Relaxed surfaces of N3Hf4Sb2 (P-3m1)

Miller indices refer to the conventional cell with roughly a = 3.2 Å, c = 15.0 Å. A slab's termination, or an adsorbate's site, needn't be the most stable one. Unless it was free, the lattice is the bulk crystal's, which may come from another functional.

A (0001) slab (4 Hf, 3 N and 2 Sb atoms), relaxed in r2SCAN:
9
Lattice="3.2314 0 0 -1.6157 2.7985 0 0 0 27.5282" pbc="T T F"
Sb 1.616 0.933 7.5
Hf 0 0 9.904
N 0 1.866 11.193
Hf 1.616 0.933 12.413
N 0 0 13.764
Hf 0 1.866 15.116
N 1.616 0.933 16.335
Hf 0 0 17.625
Sb 0 1.866 20.028
